Relaxed surfaces of GaCu3 (Pmmn)

Miller indices refer to the conventional cell with roughly a = 4.2 Å, b = 5.2 Å, c = 4.5 Å. A slab's termination, or an adsorbate's site, needn't be the most stable one. Unless it was free, the lattice is the bulk crystal's, which may come from another functional.

A (001) slab (24 Cu and 8 Ga atoms), relaxed in RPBE with the first 16 atoms held:
32
Lattice="4.2898 5.2904 0 -4.2898 5.2904 0 0 0 21.8461" pbc="T T F"
Ga -1.072 1.323 5.911
Ga -1.072 6.613 5.911
Cu -1.072 3.968 5.956
Cu 3.217 3.968 5.956
Cu 1.072 2.64 6.543
Cu -3.217 5.295 6.543
Cu 1.072 5.295 6.543
Cu 1.072 7.931 6.543
Cu -1.072 2.653 8.187
Cu -1.072 5.283 8.187
Cu 3.217 5.283 8.187
Cu -1.072 7.943 8.187
Cu 1.072 1.323 8.846
Cu 1.072 6.613 8.846
Ga -3.217 3.968 8.879
Ga 1.072 3.968 8.879
Ga -1.072 1.324 10.466
Cu -1.072 3.969 10.505
Cu 3.217 3.969 10.505
Ga -1.072 6.614 10.466
Cu 1.073 2.641 11.172
Cu -3.217 5.297 11.17
Cu 1.073 5.297 11.171
Cu 1.073 7.931 11.171
Cu -1.072 2.652 12.799
Cu -1.072 5.286 12.799
Cu 3.217 5.286 12.798
Cu -1.073 7.942 12.798
Cu 1.072 1.323 13.409
Cu 1.072 6.614 13.409
Ga -3.217 3.969 13.462
Ga 1.073 3.969 13.466
